Relaxed surfaces of Pt4Si (P4/nmm)

Miller indices refer to the conventional cell with roughly a = 4.0 Å, c = 9.9 Å. A slab's termination, or an adsorbate's site, needn't be the most stable one. Unless it was free, the lattice is the bulk crystal's, which may come from another functional.

A (113) slab (32 Pt and 8 Si atoms), relaxed in RPBE:
40
Lattice="5.6572 0 0 2.8286 13.1175 0 0 0 21.2491" pbc="T T F"
Pt 1.424 0.507 7.239
Pt 4.234 0.507 7.239
Si 5.657 11.54 7.177
Pt 4.288 9.449 7.32
Pt 7.026 9.449 7.32
Pt 2.829 2.915 7.492
Pt 5.657 2.882 7.493
Si 5.657 7.386 7.467
Pt 1.378 5.31 7.759
Pt 4.279 5.31 7.759
Si 2.829 9.673 9.235
Pt 4.238 11.706 9.174
Pt 7.076 11.706 9.174
Pt 4.233 7.583 9.494
Pt 7.081 7.583 9.494
Pt 2.829 1.106 9.649
Pt 5.657 1.088 9.621
Si 2.829 5.542 9.707
Pt 1.411 3.567 10.026
Pt 4.246 3.567 10.026
Pt 4.24 9.859 11.223
Pt 7.074 9.859 11.223
Si 5.657 7.884 11.542
Pt 2.829 12.338 11.628
Pt 5.657 12.32 11.6
Pt 1.405 5.843 11.755
Pt 4.252 5.843 11.755
Si 5.657 3.753 12.014
Pt 1.41 1.72 12.075
Pt 4.247 1.72 12.075
Pt 4.207 8.116 13.49
Pt 7.108 8.116 13.49
Si 2.829 6.04 13.782
Pt 2.829 10.545 13.756
Pt 5.657 10.512 13.757
Pt 1.459 3.978 13.929
Pt 4.198 3.978 13.929
Pt 4.252 12.919 14.01
Pt 7.062 12.919 14.01
Si 2.829 1.886 14.072

A (113) slab with H added as an adsorbate (1 H, 64 Pt and 16 Si atoms), relaxed in RPBE with the first 40 atoms held:
81
Lattice="11.3143 0 0 2.8286 13.1175 0 0 0 21.2491" pbc="T T F"
Si 5.657 11.54 5.927
Si 11.314 11.54 5.927
Pt 1.424 0.507 5.989
Pt 4.234 0.507 5.989
Pt 7.081 0.507 5.989
Pt 9.891 0.507 5.989
Pt 4.288 9.449 6.07
Pt 7.026 9.449 6.07
Pt 9.945 9.449 6.07
Pt 12.684 9.449 6.07
Pt 2.829 2.915 6.242
Pt 5.657 2.882 6.243
Pt 8.486 2.915 6.242
Pt 11.314 2.882 6.243
Si 5.657 7.386 6.217
Si 11.314 7.386 6.217
Pt 1.378 5.31 6.509
Pt 4.279 5.31 6.509
Pt 7.035 5.31 6.509
Pt 9.936 5.31 6.509
Pt 4.238 11.706 7.924
Pt 7.076 11.706 7.924
Pt 9.895 11.706 7.924
Pt 12.733 11.706 7.924
Si 2.829 9.673 7.985
Si 8.486 9.673 7.985
Pt 4.233 7.583 8.244
Pt 7.081 7.583 8.244
Pt 9.89 7.583 8.244
Pt 12.738 7.583 8.244
Pt 2.829 1.106 8.399
Pt 5.657 1.088 8.371
Pt 8.486 1.106 8.399
Pt 11.314 1.088 8.371
Si 2.829 5.542 8.457
Si 8.486 5.542 8.457
Pt 1.411 3.567 8.776
Pt 4.246 3.567 8.776
Pt 7.069 3.567 8.776
Pt 9.903 3.567 8.776
Pt 4.241 9.86 9.976
Pt 7.075 9.857 9.973
Pt 9.898 9.857 9.975
Pt 12.732 9.86 9.975
Si 5.655 7.884 10.291
Si 11.314 7.884 10.289
Pt 2.821 12.341 10.38
Pt 5.664 12.331 10.365
Pt 8.478 12.339 10.382
Pt 11.295 12.33 10.366
Pt 1.404 5.843 10.503
Pt 4.25 5.844 10.502
Pt 7.061 5.844 10.503
Pt 9.908 5.844 10.503
Pt 1.396 1.725 10.828
Pt 4.237 1.725 10.834
Pt 7.054 1.724 10.832
Pt 9.895 1.726 10.826
Si 5.653 3.759 10.765
Si 11.312 3.758 10.765
Pt 4.199 8.105 12.24
Pt 7.095 8.108 12.246
Pt 9.857 8.109 12.24
Pt 12.751 8.106 12.244
Si 2.825 6.046 12.534
Si 8.484 6.042 12.534
Pt 2.822 10.546 12.504
Pt 5.645 10.505 12.499
Pt 8.477 10.527 12.483
Pt 11.311 10.506 12.499
Pt 1.454 3.987 12.684
Pt 4.193 3.988 12.681
Pt 7.114 3.987 12.682
Pt 9.852 3.986 12.683
Si 2.81 1.903 12.826
Si 8.491 1.902 12.825
Pt 4.25 12.92 12.755
Pt 7.046 12.933 12.817
Pt 9.907 12.932 12.809
Pt 12.705 12.923 12.76
H 5.649 0.274 13.724

A (113) slab with H added as an adsorbate (1 H, 64 Pt and 16 Si atoms), relaxed in RPBE with the first 40 atoms held:
81
Lattice="11.3143 0 0 2.8286 13.1175 0 0 0 21.2491" pbc="T T F"
Si 5.657 11.54 5.927
Si 11.314 11.54 5.927
Pt 1.424 0.507 5.989
Pt 4.234 0.507 5.989
Pt 7.081 0.507 5.989
Pt 9.891 0.507 5.989
Pt 4.288 9.449 6.07
Pt 7.026 9.449 6.07
Pt 9.945 9.449 6.07
Pt 12.684 9.449 6.07
Pt 2.829 2.915 6.242
Pt 5.657 2.882 6.243
Pt 8.486 2.915 6.242
Pt 11.314 2.882 6.243
Si 5.657 7.386 6.217
Si 11.314 7.386 6.217
Pt 1.378 5.31 6.509
Pt 4.279 5.31 6.509
Pt 7.035 5.31 6.509
Pt 9.936 5.31 6.509
Pt 4.238 11.706 7.924
Pt 7.076 11.706 7.924
Pt 9.895 11.706 7.924
Pt 12.733 11.706 7.924
Si 2.829 9.673 7.985
Si 8.486 9.673 7.985
Pt 4.233 7.583 8.244
Pt 7.081 7.583 8.244
Pt 9.89 7.583 8.244
Pt 12.738 7.583 8.244
Pt 2.829 1.106 8.399
Pt 5.657 1.088 8.371
Pt 8.486 1.106 8.399
Pt 11.314 1.088 8.371
Si 2.829 5.542 8.457
Si 8.486 5.542 8.457
Pt 1.411 3.567 8.776
Pt 4.246 3.567 8.776
Pt 7.069 3.567 8.776
Pt 9.903 3.567 8.776
Pt 4.241 9.865 9.986
Pt 7.072 9.852 9.972
Pt 9.902 9.852 9.973
Pt 12.733 9.865 9.986
Si 5.654 7.878 10.292
Si 11.316 7.877 10.293
Pt 5.656 12.319 10.35
Pt 11.307 12.318 10.349
Pt 2.823 12.332 10.396
Pt 8.479 12.335 10.38
Pt 1.404 5.834 10.506
Pt 4.25 5.836 10.506
Pt 7.062 5.837 10.505
Pt 9.908 5.836 10.505
Pt 1.399 1.714 10.827
Pt 4.236 1.719 10.825
Pt 7.057 1.718 10.827
Pt 9.893 1.714 10.825
Si 11.31 3.746 10.767
Si 5.655 3.751 10.765
Pt 4.207 8.084 12.239
Pt 7.101 8.099 12.243
Pt 9.852 8.099 12.237
Pt 12.749 8.082 12.244
Si 2.825 6.018 12.538
Si 8.485 6.027 12.537
Pt 5.674 10.499 12.502
Pt 8.479 10.536 12.5
Pt 11.286 10.498 12.5
Pt 2.823 10.478 12.59
Pt 1.456 3.963 12.684
Pt 4.195 3.967 12.683
Pt 7.113 3.971 12.684
Pt 9.851 3.967 12.684
Pt 4.246 12.91 12.747
Si 2.823 1.873 12.827
Si 8.478 1.875 12.827
Pt 7.062 12.924 12.77
Pt 9.898 12.92 12.764
Pt 12.713 12.914 12.751
H 2.821 10.338 14.137

A (113) slab with H added as an adsorbate (1 H, 64 Pt and 16 Si atoms), relaxed in RPBE with the first 40 atoms held:
81
Lattice="11.3143 0 0 2.8286 13.1175 0 0 0 21.2491" pbc="T T F"
Si 5.657 11.54 5.927
Si 11.314 11.54 5.927
Pt 1.424 0.507 5.989
Pt 4.234 0.507 5.989
Pt 7.081 0.507 5.989
Pt 9.891 0.507 5.989
Pt 4.288 9.449 6.07
Pt 7.026 9.449 6.07
Pt 9.945 9.449 6.07
Pt 12.684 9.449 6.07
Pt 2.829 2.915 6.242
Pt 5.657 2.882 6.243
Pt 8.486 2.915 6.242
Pt 11.314 2.882 6.243
Si 5.657 7.386 6.217
Si 11.314 7.386 6.217
Pt 1.378 5.31 6.509
Pt 4.279 5.31 6.509
Pt 7.035 5.31 6.509
Pt 9.936 5.31 6.509
Pt 4.238 11.706 7.924
Pt 7.076 11.706 7.924
Pt 9.895 11.706 7.924
Pt 12.733 11.706 7.924
Si 2.829 9.673 7.985
Si 8.486 9.673 7.985
Pt 4.233 7.583 8.244
Pt 7.081 7.583 8.244
Pt 9.89 7.583 8.244
Pt 12.738 7.583 8.244
Pt 2.829 1.106 8.399
Pt 5.657 1.088 8.371
Pt 8.486 1.106 8.399
Pt 11.314 1.088 8.371
Si 2.829 5.542 8.457
Si 8.486 5.542 8.457
Pt 1.411 3.567 8.776
Pt 4.246 3.567 8.776
Pt 7.069 3.567 8.776
Pt 9.903 3.567 8.776
Pt 4.241 9.861 9.979
Pt 7.073 9.86 9.977
Pt 9.897 9.856 9.976
Pt 12.738 9.862 9.982
Si 5.657 7.882 10.288
Si 11.314 7.881 10.288
Pt 11.313 12.321 10.348
Pt 2.827 12.341 10.393
Pt 5.652 12.321 10.361
Pt 8.478 12.336 10.379
Pt 1.403 5.835 10.504
Pt 4.25 5.837 10.502
Pt 7.062 5.838 10.504
Pt 9.908 5.841 10.504
Pt 1.401 1.717 10.827
Pt 4.237 1.723 10.82
Pt 7.056 1.72 10.828
Pt 9.893 1.722 10.824
Si 5.656 3.753 10.765
Si 11.312 3.75 10.764
Pt 4.202 8.079 12.234
Pt 7.105 8.098 12.239
Pt 9.862 8.106 12.24
Pt 12.747 8.089 12.245
Si 2.825 6.025 12.534
Si 8.488 6.033 12.534
Pt 2.78 10.508 12.541
Pt 5.692 10.484 12.543
Pt 8.474 10.536 12.5
Pt 11.305 10.508 12.5
Pt 1.458 3.97 12.682
Pt 4.196 3.971 12.682
Pt 7.116 3.974 12.681
Pt 9.853 3.974 12.681
Si 2.83 1.883 12.828
Si 8.477 1.885 12.828
Pt 7.083 12.945 12.767
Pt 9.894 12.915 12.759
Pt 12.694 12.938 12.768
Pt 4.247 12.956 12.78
H 4.124 11.111 13.483

A (113) slab with S added as an adsorbate (64 Pt, 1 S and 16 Si atoms), relaxed in RPBE with the first 40 atoms held:
81
Lattice="11.3143 0 0 2.8286 13.1175 0 0 0 21.2491" pbc="T T F"
Si 5.657 11.54 5.927
Si 11.314 11.54 5.927
Pt 1.424 0.507 5.989
Pt 4.234 0.507 5.989
Pt 7.081 0.507 5.989
Pt 9.891 0.507 5.989
Pt 4.288 9.449 6.07
Pt 7.026 9.449 6.07
Pt 9.945 9.449 6.07
Pt 12.684 9.449 6.07
Pt 2.829 2.915 6.242
Pt 5.657 2.882 6.243
Pt 8.486 2.915 6.242
Pt 11.314 2.882 6.243
Si 5.657 7.386 6.217
Si 11.314 7.386 6.217
Pt 1.378 5.31 6.509
Pt 4.279 5.31 6.509
Pt 7.035 5.31 6.509
Pt 9.936 5.31 6.509
Pt 4.238 11.706 7.924
Pt 7.076 11.706 7.924
Pt 9.895 11.706 7.924
Pt 12.733 11.706 7.924
Si 2.829 9.673 7.985
Si 8.486 9.673 7.985
Pt 4.233 7.583 8.244
Pt 7.081 7.583 8.244
Pt 9.89 7.583 8.244
Pt 12.738 7.583 8.244
Pt 2.829 1.106 8.399
Pt 5.657 1.088 8.371
Pt 8.486 1.106 8.399
Pt 11.314 1.088 8.371
Si 2.829 5.542 8.457
Si 8.486 5.542 8.457
Pt 1.411 3.567 8.776
Pt 4.246 3.567 8.776
Pt 7.069 3.567 8.776
Pt 9.903 3.567 8.776
Pt 4.265 9.873 9.999
Pt 7.088 9.866 9.992
Pt 9.9 9.869 10.004
Pt 12.751 9.854 9.974
Si 5.658 7.883 10.288
Si 11.321 7.879 10.282
Pt 11.31 12.324 10.35
Pt 2.834 12.337 10.378
Pt 5.675 12.329 10.382
Pt 8.477 12.343 10.414
Pt 1.406 5.833 10.503
Pt 4.25 5.832 10.498
Pt 7.061 5.823 10.495
Pt 9.911 5.828 10.497
Pt 1.387 1.728 10.825
Pt 4.211 1.699 10.828
Pt 7.038 1.72 10.831
Pt 9.882 1.721 10.817
Si 5.644 3.743 10.762
Si 11.313 3.753 10.763
Pt 7.113 8.035 12.226
Pt 9.894 8.048 12.243
Pt 4.199 8.058 12.241
Pt 12.76 8.089 12.242
Si 2.824 6.027 12.536
Si 8.494 6.006 12.532
Pt 2.801 10.532 12.496
Pt 11.356 10.503 12.492
Pt 5.548 10.449 12.579
Pt 8.606 10.451 12.574
Pt 1.452 3.983 12.694
Pt 4.196 3.976 12.683
Pt 7.115 3.967 12.681
Pt 9.861 3.965 12.688
Si 2.8 1.911 12.83
Si 8.492 1.889 12.827
Pt 12.745 12.935 12.766
Pt 4.212 12.965 12.766
Pt 9.959 12.954 12.771
Pt 7.083 13.033 12.862
S 7.096 11.123 14.129

A (113) slab with S added as an adsorbate (64 Pt, 1 S and 16 Si atoms), relaxed in RPBE with the first 40 atoms held:
81
Lattice="11.3143 0 0 2.8286 13.1175 0 0 0 21.2491" pbc="T T F"
Si 5.657 11.54 5.927
Si 11.314 11.54 5.927
Pt 1.424 0.507 5.989
Pt 4.234 0.507 5.989
Pt 7.081 0.507 5.989
Pt 9.891 0.507 5.989
Pt 4.288 9.449 6.07
Pt 7.026 9.449 6.07
Pt 9.945 9.449 6.07
Pt 12.684 9.449 6.07
Pt 2.829 2.915 6.242
Pt 5.657 2.882 6.243
Pt 8.486 2.915 6.242
Pt 11.314 2.882 6.243
Si 5.657 7.386 6.217
Si 11.314 7.386 6.217
Pt 1.378 5.31 6.509
Pt 4.279 5.31 6.509
Pt 7.035 5.31 6.509
Pt 9.936 5.31 6.509
Pt 4.238 11.706 7.924
Pt 7.076 11.706 7.924
Pt 9.895 11.706 7.924
Pt 12.733 11.706 7.924
Si 2.829 9.673 7.985
Si 8.486 9.673 7.985
Pt 4.233 7.583 8.244
Pt 7.081 7.583 8.244
Pt 9.89 7.583 8.244
Pt 12.738 7.583 8.244
Pt 2.829 1.106 8.399
Pt 5.657 1.088 8.371
Pt 8.486 1.106 8.399
Pt 11.314 1.088 8.371
Si 2.829 5.542 8.457
Si 8.486 5.542 8.457
Pt 1.411 3.567 8.776
Pt 4.246 3.567 8.776
Pt 7.069 3.567 8.776
Pt 9.903 3.567 8.776
Pt 4.239 9.87 9.994
Pt 7.071 9.861 9.967
Pt 9.902 9.858 9.968
Pt 12.733 9.869 9.993
Si 5.655 7.884 10.287
Si 11.314 7.879 10.285
Pt 2.824 12.336 10.387
Pt 5.638 12.339 10.379
Pt 8.482 12.331 10.372
Pt 11.328 12.338 10.379
Pt 1.402 5.832 10.501
Pt 4.249 5.839 10.502
Pt 7.064 5.838 10.5
Pt 9.909 5.832 10.5
Pt 1.417 1.7 10.835
Pt 4.249 1.73 10.819
Pt 7.046 1.728 10.821
Pt 9.876 1.702 10.833
Si 11.31 3.733 10.76
Si 5.656 3.764 10.765
Pt 4.198 8.075 12.237
Pt 7.1 8.088 12.234
Pt 9.855 8.084 12.23
Pt 12.751 8.072 12.242
Si 2.821 6.021 12.536
Si 8.488 6.031 12.533
Pt 5.722 10.469 12.494
Pt 8.479 10.521 12.5
Pt 11.237 10.469 12.489
Pt 2.817 10.448 12.624
Pt 1.453 3.969 12.679
Pt 4.2 3.985 12.691
Pt 7.109 3.991 12.692
Pt 9.855 3.973 12.68
Si 2.858 1.909 12.822
Si 8.445 1.913 12.822
Pt 4.336 12.91 12.833
Pt 7.095 12.93 12.759
Pt 9.868 12.926 12.756
Pt 12.628 12.917 12.837
S 2.825 12.013 14.303

A (113) slab (40 Pt and 10 Si atoms), relaxed in r2SCAN:
50
Lattice="5.5844 0 0 2.7922 12.9416 0 0 0 23.2858" pbc="T T F"
Si 5.584 11.389 7.235
Pt 1.401 0.495 7.285
Pt 4.183 0.495 7.285
Pt 4.232 9.339 7.331
Pt 6.937 9.339 7.331
Si 5.584 7.293 7.4
Pt 5.584 2.825 7.469
Pt 2.792 2.858 7.463
Pt 1.358 5.229 7.689
Pt 4.226 5.229 7.689
Si 2.792 9.544 9.221
Pt 4.18 11.543 9.213
Pt 6.989 11.543 9.213
Pt 4.176 7.463 9.418
Pt 6.993 7.463 9.418
Pt 5.584 1.073 9.639
Si 2.792 5.44 9.593
Pt 2.792 1.06 9.659
Pt 1.399 3.491 9.938
Pt 4.186 3.491 9.938
Pt 4.181 9.689 11.21
Pt 6.988 9.689 11.21
Si 5.584 7.721 11.404
Pt 1.405 5.713 11.643
Pt 4.18 5.713 11.643
Pt 2.792 12.19 11.643
Pt 5.584 12.176 11.643
Si 5.584 3.704 11.882
Pt 1.403 1.736 12.075
Pt 4.181 1.736 12.075
Pt 4.186 7.934 13.348
Pt 6.983 7.934 13.348
Pt 2.792 10.365 13.626
Pt 5.584 10.352 13.646
Si 2.792 5.985 13.693
Pt 1.409 3.962 13.867
Pt 4.176 3.962 13.867
Si 2.792 1.881 14.064
Pt 4.197 12.824 14.073
Pt 6.972 12.824 14.073
Pt 1.358 6.196 15.597
Pt 4.226 6.196 15.597
Pt 2.792 8.567 15.823
Pt 5.584 8.6 15.817
Si 5.584 4.132 15.885
Pt 1.353 2.086 15.955
Pt 4.232 2.086 15.955
Pt 4.183 10.93 16.001
Pt 6.985 10.93 16.001
Si 5.584 0.036 16.051

A (112) slab (40 Pt and 10 Si atoms), relaxed in r2SCAN:
50
Lattice="5.5844 0 0 0 11.336 0 0 0 26.3694" pbc="T T F"
Si 0.095 7.869 7.681
Pt 0.346 10.268 7.888
Pt 1.427 5.963 8.177
Pt 4.267 6.017 8.179
Pt 0.013 3.587 8.403
Pt 2.864 3.578 8.376
Pt 4.238 1.109 8.522
Pt 1.424 1.306 8.55
Si 2.687 10.617 8.839
Pt 4.165 8.676 9.38
Pt 1.45 8.526 9.572
Si 2.845 6.587 9.999
Pt 1.439 4.677 10.664
Pt 4.2 4.679 10.662
Pt 0.014 2.218 10.816
Pt 2.829 2.206 10.814
Pt 4.166 11.044 10.883
Pt 1.397 11.068 10.889
Si 5.565 9.166 11.405
Pt 4.2 7.211 11.93
Pt 1.41 7.186 11.96
Si 0.011 5.237 12.501
Pt 1.418 3.333 13.075
Pt 4.215 3.333 13.08
Pt 5.581 0.845 13.178
Pt 2.796 0.862 13.192
Pt 1.374 9.71 13.295
Pt 4.162 9.71 13.289
Si 2.781 7.807 13.868
Pt 4.177 5.832 14.44
Pt 1.383 5.857 14.409
Si 2.812 3.877 14.965
Pt 1.395 1.976 15.481
Pt 4.211 2 15.487
Pt 2.779 10.825 15.554
Pt 5.547 10.838 15.555
Pt 1.353 8.367 15.705
Pt 4.176 8.364 15.707
Si 5.532 6.456 16.37
Pt 1.343 4.517 16.797
Pt 4.211 4.368 16.99
Si 0.106 2.426 17.53
Pt 1.368 0.401 17.819
Pt 4.138 0.598 17.847
Pt 2.779 9.456 17.967
Pt 5.513 9.465 17.993
Pt 4.11 7.026 18.191
Pt 1.365 7.08 18.192
Pt 2.446 2.775 18.482
Si 2.697 5.174 18.688

A (001) slab (32 Pt and 8 Si atoms), relaxed in r2SCAN with the first 24 atoms held:
40
Lattice="5.5844 0 0 0 5.5844 0 0 0 33.95" pbc="T T F"
Pt 0 1.396 11.448
Pt 2.792 1.396 11.448
Pt 0 4.188 11.448
Pt 2.792 4.188 11.448
Pt 1.396 0 13.523
Pt 4.188 0 13.515
Pt 1.396 2.792 13.515
Pt 4.188 2.792 13.523
Pt 0 1.396 15.59
Pt 2.792 1.396 15.59
Pt 0 4.188 15.59
Pt 2.792 4.188 15.59
Si 1.396 0 16.975
Si 4.188 2.792 16.975
Pt 0 1.396 18.452
Pt 2.792 1.396 18.452
Pt 0 4.188 18.452
Pt 2.792 4.188 18.452
Si 4.188 0 19.928
Si 1.396 2.792 19.928
Pt 0 1.396 21.313
Pt 2.792 1.396 21.313
Pt 0 4.188 21.313
Pt 2.792 4.188 21.313
Si 1.396 0 7.379
Pt 2.822 1.426 8.542
Pt 5.555 1.426 8.542
Pt 2.822 4.159 8.542
Pt 5.555 4.159 8.542
Si 4.188 0 9.985
Si 1.396 2.792 9.985
Pt 1.396 0 23.383
Pt 4.188 0 23.386
Pt 1.396 2.792 23.386
Pt 4.188 2.792 23.403
Pt 0.056 1.341 25.411
Pt 2.737 1.341 25.411
Pt 0.056 4.244 25.411
Pt 2.737 4.244 25.411
Si 4.188 2.792 26.447

A (111) slab (32 Pt and 8 Si atoms), relaxed in r2SCAN:
40
Lattice="5.5844 0 0 2.7922 10.2525 0 0 0 24.1623" pbc="T T F"
Si 5.585 0.803 7.247
Pt 4.236 6.561 7.541
Pt 6.931 6.561 7.542
Pt 4.214 9.339 7.925
Pt 6.956 9.339 7.925
Pt 2.792 4.334 8.129
Pt 5.584 4.328 8.16
Pt 1.418 2.014 8.612
Pt 4.168 2.014 8.613
Si 2.792 7.659 9.011
Si 2.792 0.216 9.585
Pt 4.169 5.928 10.201
Pt 7 5.927 10.201
Pt 4.202 8.698 10.704
Pt 6.967 8.697 10.704
Pt 2.793 3.561 10.775
Pt 5.585 3.574 10.784
Pt 1.401 1.2 11.311
Pt 4.184 1.2 11.31
Si 5.584 6.943 11.798
Si 2.792 9.76 12.364
Pt 4.183 5.25 12.851
Pt 6.985 5.25 12.852
Pt 2.791 2.889 13.387
Pt 5.583 2.877 13.378
Pt 4.175 8.005 13.458
Pt 6.994 8.006 13.458
Pt 1.416 0.523 13.961
Pt 4.168 0.523 13.961
Si 2.792 6.234 14.577
Si 5.584 9.044 15.151
Pt 1.417 4.436 15.549
Pt 4.166 4.436 15.55
Pt 2.793 2.117 16.033
Pt 5.585 2.122 16.002
Pt 4.163 7.364 16.237
Pt 7.005 7.364 16.237
Pt 4.14 10.142 16.621
Pt 7.03 10.141 16.62
Si 5.584 5.647 16.915
